Relaxed structures: Rb3PoH

One point defect at a time was put into Rb3PoH: H vacancy; Rb interstitial; O interstitial. The perfect cell has 35 atoms. In each cell the atoms and the lattice relaxed.

Rb3PoH (R-3m), relaxed in r2SCAN:
{"group": "R-3m", "cell": {"a": 8.042, "c": 9.851}, "sites": [["H", "3b", 0, 0, 0.5], ["Po", "3a", 0, 0, 0], ["Rb", "9e", 0, 0.5, 0]]}

Rb3PoH (started in R-3m), relaxed in PBEsol:
{"group": "Pm-3m", "cell": {"a": 5.613}, "sites": [["H", "1b", 0.5, 0.5, 0.5], ["Po", "1a", 0, 0, 0], ["Rb", "3c", 0, 0.5, 0.5]]}

A neutral H vacancy in Rb3PoH (R-3m), 35-atom cell, spin-polarized, relaxed in r2SCAN:
{"group": "R-3", "cell": {"a": 21.352, "c": 9.887}, "sites": [["H", "18f", 0.0481, 0.8089, 0.665], ["Po", "3b", 0, 0, 0.5], ["Po", "18f", 0.0477, 0.8092, 0.1668], ["Rb", "9d", 0, 0.5, 0.5], ["Rb", "18f", 0.0237, 0.4044, 0.8341], ["Rb", "18f", 0.0243, 0.9026, 0.8293], ["Rb", "18f", 0.0716, 0.2149, 0.4998]]}

A neutral H vacancy in Rb3PoH (R-3m), 35-atom cell, spin-polarized, relaxed in PBEsol:
{"group": "R-3", "cell": {"a": 21.078, "c": 9.762}, "sites": [["H", "18f", 0.048, 0.8088, 0.6651], ["Po", "3b", 0, 0, 0.5], ["Po", "18f", 0.0476, 0.8095, 0.1667], ["Rb", "9d", 0, 0.5, 0.5], ["Rb", "18f", 0.0237, 0.4044, 0.8341], ["Rb", "18f", 0.0243, 0.9025, 0.8291], ["Rb", "18f", 0.0717, 0.215, 0.4999]]}

A neutral Rb interstitial in Rb3PoH (R-3m), 35-atom cell, spin-polarized, relaxed in r2SCAN:
36
Lattice="5.8197 -5.8884 -5.8119 -5.8407 0.0357 -11.6802 -0.031 11.7946 -5.8602" pbc="T T T"
Rb -0.042 2.99 -20.429
Rb -0.026 -2.907 -17.498
Po -0.095 0.617 -17.451
Rb -2.751 3.31 -17.546
Po -0.016 6.011 -17.456
Rb -3.152 8.558 -17.499
Rb 2.721 0.022 -14.75
Rb 0.033 3.244 -14.74
Rb -2.936 0.037 -14.593
H 2.879 2.972 -14.588
H -2.955 8.846 -14.618
H -2.951 3.026 -14.53
Rb 3.036 5.922 -14.427
Rb -3.054 5.952 -14.29
Rb -0.083 -2.88 -13.854
Rb 2.894 -2.925 -11.658
Rb 2.875 2.747 -11.666
Rb -2.129 2.846 -11.669
Po -0.031 5.916 -11.682
Rb -2.937 9.086 -11.699
Po 0.128 -0.025 -11.545
Rb 2.992 5.881 -9.075
Rb -0.061 -2.941 -8.94
Rb -2.981 -0.002 -8.89
H -2.994 2.956 -8.819
H 2.888 8.807 -8.835
H 2.963 -2.918 -8.686
H 2.892 2.987 -8.747
Rb 2.949 0.04 -8.614
Rb 0.03 2.979 -8.565
Rb -0.095 8.589 -8.625
Po -0.159 0.063 -5.959
Po -0.046 5.822 -5.909
Po 0.032 11.215 -5.914
Rb 2.098 -2.808 -5.836
Rb 0.052 2.918 -3.651

A neutral Rb interstitial in Rb3PoH (R-3m), 35-atom cell, spin-polarized, relaxed in PBEsol:
36
Lattice="5.7473 -5.7879 -5.7441 -5.7651 0.0359 -11.5419 -0.0115 11.6212 -5.8011" pbc="T T T"
Rb -0.025 2.96 -20.195
Rb -0.019 -2.851 -17.294
Po -0.077 0.632 -17.251
Rb -2.691 3.294 -17.345
Po 0.015 5.935 -17.263
Rb -3.106 8.413 -17.301
Rb 2.688 0.039 -14.59
Rb 0.051 3.213 -14.583
H -2.899 8.718 -14.458
Rb -2.893 0.043 -14.422
H 2.858 2.942 -14.424
H -2.901 2.996 -14.356
Rb 3.028 5.845 -14.258
Rb -2.997 5.876 -14.1
Rb -0.085 -2.825 -13.691
Po -0.016 5.836 -11.552
Rb -2.874 8.969 -11.57
Rb 2.864 -2.869 -11.523
Rb 2.842 2.703 -11.534
Rb -2.085 2.819 -11.534
Po 0.141 -0.014 -11.405
Rb 2.965 5.795 -9.004
Rb -0.06 -2.88 -8.855
Rb -2.943 0 -8.795
H -2.961 2.916 -8.732
H 2.869 8.676 -8.747
H 2.941 -2.866 -8.571
H 2.868 2.954 -8.646
Rb 2.922 0.051 -8.508
Rb -0.082 8.458 -8.521
Rb 0.04 2.93 -8.447
Po -0.161 0.065 -5.898
Po 0.046 11.04 -5.853
Rb 2.064 -2.769 -5.769
Po -0.046 5.736 -5.841
Rb 0.065 2.875 -3.612

A neutral O interstitial in Rb3PoH (R-3m), 35-atom cell, relaxed in r2SCAN:
36
Lattice="5.7067 -5.6545 -5.7051 -5.7081 -0.0016 -11.41 -0.0056 11.2988 -5.7006" pbc="T T T"
Rb -0.005 2.818 -19.964
H -2.895 8.486 -19.909
Po -0.004 -5.429 -17.112
O -0.003 -2.831 -17.114
Po -0.001 -0.233 -17.117
Po -0.01 5.555 -17.104
Rb -2.732 8.453 -17.106
Rb 0.008 -2.832 -14.357
Rb -2.856 -0.004 -14.262
H -2.822 2.806 -14.315
H 2.849 2.819 -14.259
Rb -2.84 5.616 -14.274
Rb 2.829 5.666 -14.28
H -2.871 8.464 -14.251
Rb -0.014 2.816 -14.184
Rb 0.002 8.466 -14.195
Rb 2.852 -2.83 -11.409
Po 0.015 -0.009 -11.399
Rb -2.953 2.818 -11.412
Rb 2.827 2.823 -11.414
Po -0.005 5.647 -11.407
Rb -2.837 8.47 -11.4
H 2.812 -2.828 -8.59
Rb 2.829 -0.022 -8.572
Rb -0.011 2.827 -8.619
H 2.862 2.829 -8.563
Rb 0.005 8.477 -8.63
Rb -2.833 0.017 -8.541
H -2.816 2.822 -8.523
Rb -2.838 5.627 -8.534
Rb 2.831 5.677 -8.539
Rb 2.949 -2.823 -5.701
Po -0.019 0.003 -5.714
Rb 2.723 2.84 -5.708
Po 0.001 5.738 -5.71
Rb -0.012 2.826 -2.756

A neutral O interstitial in Rb3PoH (R-3m), 35-atom cell, relaxed in PBEsol:
36
Lattice="5.6336 -5.5816 -5.6333 -5.6352 -0.0018 -11.2664 -0.0027 11.1571 -5.63" pbc="T T T"
Rb -0.003 2.785 -19.714
H -2.855 8.38 -19.663
Po -0.004 -5.342 -16.897
O -0.002 -2.794 -16.899
Po 0 -0.246 -16.901
Po -0.008 5.485 -16.888
Rb -2.717 8.353 -16.892
Rb 0.008 -2.796 -14.17
Rb -2.819 -0.003 -14.082
H -2.786 2.771 -14.132
H 2.814 2.786 -14.081
Rb -2.803 5.547 -14.092
Rb 2.797 5.596 -14.097
H -2.831 8.358 -14.072
Rb -0.011 2.783 -14.011
Rb 0.004 8.36 -14.033
Rb 2.816 -2.793 -11.266
Po 0.014 -0.009 -11.254
Rb -2.906 2.782 -11.267
Rb 2.781 2.785 -11.27
Po -0.003 5.576 -11.264
Rb -2.786 8.368 -11.258
H 2.778 -2.791 -8.482
Rb 2.791 -0.021 -8.466
Rb -0.009 2.793 -8.495
H 2.826 2.794 -8.456
Rb 0.005 8.37 -8.518
Rb -2.793 0.017 -8.433
H -2.781 2.787 -8.416
Rb -2.802 5.556 -8.432
Rb 2.797 5.606 -8.437
Rb 2.904 -2.786 -5.632
Po -0.017 0.005 -5.644
Rb 2.712 2.8 -5.636
Po 0.003 5.668 -5.64
Rb -0.01 2.792 -2.729
